Relaxed surfaces of Cu3As (Pm-3m)

Miller indices refer to the conventional cell with roughly a = 3.7 Å. A slab's termination, or an adsorbate's site, needn't be the most stable one. Unless it was free, the lattice is the bulk crystal's, which may come from another functional.

A (210) slab (14 As and 42 Cu atoms), relaxed in r2SCAN:
56
Lattice="7.4122 0 0 0 8.2871 0 0 0 25.742" pbc="T T F"
As 3.443 6.168 6.97
As 7.177 0.563 7.13
Cu 1.577 7.443 7.219
Cu 5.533 7.011 7.83
Cu 0.059 2.741 8.13
Cu 1.554 5.069 8.06
As 6.584 4.903 8.182
Cu 1.64 0.964 8.822
Cu 5.63 0.906 8.883
Cu 3.918 4.865 8.884
Cu 3.419 7.48 9.143
Cu 0.197 7.144 9.288
Cu 2.05 3.334 9.71
Cu 5.613 3.319 9.816
As 3.721 1.591 10.148
Cu 5.696 5.805 10.332
Cu 2.046 5.735 10.421
As 0.044 1.769 10.601
Cu 1.92 8.285 11.147
Cu 5.732 0.016 11.231
Cu 3.823 4.095 11.32
Cu 0.167 4.172 11.265
As 3.891 6.637 11.807
As 0.152 6.616 11.903
Cu 1.925 2.458 12.128
Cu 5.712 2.513 12.234
Cu 3.816 0.871 12.686
Cu 5.701 5.007 12.838
Cu 1.995 4.937 12.904
Cu 0.11 0.787 13.056
Cu 2.006 7.431 13.508
Cu 5.631 7.487 13.614
As 3.858 3.328 13.839
As 0.185 3.308 13.935
Cu 0.117 5.849 14.422
Cu 2.026 1.642 14.511
Cu 3.874 5.773 14.477
Cu 5.626 1.66 14.595
As 3.75 8.176 15.141
Cu 5.752 4.21 15.321
Cu 1.99 4.14 15.41
As 0.015 0.066 15.594
Cu 1.907 6.625 15.926
Cu 5.757 6.611 16.032
Cu 3.903 2.8 16.454
Cu 7.125 2.465 16.599
Cu 5.346 0.694 16.92
Cu 1.924 0.751 16.859
Cu 0.211 5.08 16.858
As 2.878 5.042 17.56
Cu 3.765 7.203 17.612
Cu 5.261 4.876 17.682
Cu 1.827 2.933 17.912
Cu 5.283 2.502 18.523
As 3.471 1.095 18.612
As 7.149 3.777 18.772

A (210) slab (7 As and 21 Cu atoms), relaxed in r2SCAN with the first 12 atoms held:
28
Lattice="3.7061 0 0 0 8.2871 0 0 0 24.9133" pbc="T T F"
Cu 1.853 0 10.385
Cu 0 4.144 10.385
Cu 1.853 2.486 11.214
As 0 6.63 11.214
Cu 0 0.829 12.042
Cu 1.853 4.972 12.042
As 0 3.315 12.871
Cu 1.853 7.458 12.871
Cu 1.853 1.657 13.7
Cu 0 5.801 13.7
As 0 0 14.528
Cu 1.853 4.144 14.528
Cu 0 2.553 7.34
Cu 1.853 6.664 7.403
As 0 5.013 7.742
Cu 1.853 0.884 7.954
Cu 1.853 3.479 8.705
Cu 0 7.562 8.686
As 0 1.661 9.57
Cu 1.853 5.779 9.644
Cu 1.853 6.669 15.226
Cu 0 2.422 15.37
Cu 1.853 0.762 16.319
As 0 4.859 16.434
Cu 1.853 3.169 17.006
Cu 0 7.466 16.998
Cu 1.853 5.879 17.517
As 0 1.571 17.771

A (111) slab (7 As and 21 Cu atoms), relaxed in r2SCAN:
28
Lattice="5.2412 0 0 2.6206 4.5391 0 0 0 26.9784" pbc="T T F"
As 0 0 6.949
Cu 2.621 0.032 7.137
Cu 1.338 2.254 7.137
Cu 3.903 2.254 7.137
Cu 1.276 0.737 9.204
Cu 3.965 0.737 9.204
As 5.241 3.026 9.22
Cu 2.621 3.066 9.204
As 2.621 1.513 11.3
Cu 5.241 1.511 11.364
Cu 3.929 3.784 11.364
Cu 6.554 3.784 11.364
As 0 0 13.489
Cu 2.621 0 13.489
Cu 1.31 2.27 13.489
Cu 3.931 2.27 13.489
Cu 1.308 0.755 15.614
Cu 3.933 0.755 15.614
Cu 2.621 3.028 15.614
As 5.241 3.026 15.678
As 2.621 1.513 17.759
Cu 5.241 1.473 17.774
Cu 3.896 3.802 17.774
Cu 6.586 3.802 17.774
Cu 3.959 2.285 19.841
Cu 6.524 2.285 19.841
Cu 5.241 4.507 19.841
As 0 0 20.029

A (110) slab (12 As and 36 Cu atoms), relaxed in r2SCAN:
48
Lattice="5.2412 0 0 0 7.4122 0 0 0 29.8637" pbc="T T F"
As 0 0 7.16
Cu 2.621 0 7.287
Cu 1.251 1.801 8.408
Cu 3.99 1.801 8.408
Cu 1.251 5.611 8.408
Cu 3.99 5.611 8.408
As 2.621 3.706 9.101
Cu 0 3.706 9.594
Cu 0 0 9.776
As 2.621 0 9.871
Cu 1.327 1.905 11.006
Cu 3.914 1.905 11.006
Cu 1.327 5.507 11.006
Cu 3.914 5.507 11.006
As 0 3.706 12.232
As 0 0 12.314
Cu 2.621 3.706 12.284
Cu 2.621 0 12.392
Cu 1.303 1.859 13.62
Cu 3.938 1.859 13.62
Cu 1.303 5.553 13.62
Cu 3.938 5.553 13.62
As 2.621 0 14.947
Cu 0 3.706 14.89
As 2.621 3.706 14.917
Cu 0 0 14.974
Cu 1.303 1.847 16.243
Cu 3.938 1.847 16.243
Cu 1.303 5.565 16.243
Cu 3.938 5.565 16.243
Cu 2.621 3.706 17.472
As 0 0 17.632
Cu 2.621 0 17.579
As 0 3.706 17.55
Cu 1.327 1.801 18.858
Cu 3.914 1.801 18.858
Cu 1.327 5.611 18.858
Cu 3.914 5.611 18.858
As 2.621 3.706 19.993
Cu 0 3.706 20.088
Cu 0 0 20.27
As 2.621 0 20.762
Cu 1.251 1.905 21.456
Cu 3.99 1.905 21.456
Cu 1.251 5.507 21.456
Cu 3.99 5.507 21.456
Cu 2.621 3.706 22.577
As 0 3.706 22.703

A (211) slab (14 As and 42 Cu atoms), relaxed in r2SCAN with the first 24 atoms held:
56
Lattice="6.4192 0 0 0 10.4825 0 0 0 23.9746" pbc="T T F"
Cu 2.14 1.31 10.096
Cu 2.14 3.931 10.096
Cu 2.14 6.552 10.096
Cu 2.14 9.172 10.096
As 4.279 0 10.853
Cu 4.279 2.621 10.853
As 4.279 5.241 10.853
Cu 4.279 7.862 10.853
Cu 0 1.31 11.609
Cu 0 3.931 11.609
Cu 0 6.552 11.609
Cu 0 9.172 11.609
Cu 2.14 0 12.366
As 2.14 2.621 12.366
Cu 2.14 5.241 12.366
As 2.14 7.862 12.366
Cu 4.279 1.31 13.122
Cu 4.279 3.931 13.122
Cu 4.279 6.552 13.122
Cu 4.279 9.172 13.122
As 0 0 13.879
Cu 0 2.621 13.879
As 0 5.241 13.879
Cu 0 7.862 13.879
As 3.324 10.314 6.684
As 3.242 5.44 6.82
Cu 3.195 7.874 6.911
Cu 5.694 0.273 7.218
Cu 1.629 1.251 7.654
Cu 1.668 3.918 7.733
Cu 1.349 9.28 7.724
Cu 1.348 6.475 7.785
Cu 4.003 1.483 8.53
As 6.313 2.572 8.605
Cu 4.169 3.97 8.553
Cu 4.367 6.558 8.65
Cu 4.31 9.184 8.658
As 0.002 7.879 9.161
Cu 0.04 5.097 9.403
Cu 0.08 0.085 9.484
Cu 2.177 1.265 14.579
Cu 2.177 3.973 14.574
Cu 2.181 6.523 14.583
Cu 2.182 9.205 14.589
Cu 4.194 0 15.495
As 4.415 2.616 15.54
Cu 4.196 5.244 15.485
As 4.408 7.872 15.56
Cu 0.011 1.301 16.108
Cu 0.007 3.94 16.109
Cu 0.018 6.545 16.099
Cu 0.023 9.185 16.097
Cu 2.063 2.62 16.641
Cu 2.067 7.864 16.65
As 1.945 5.227 16.848
As 1.946 0.017 16.871
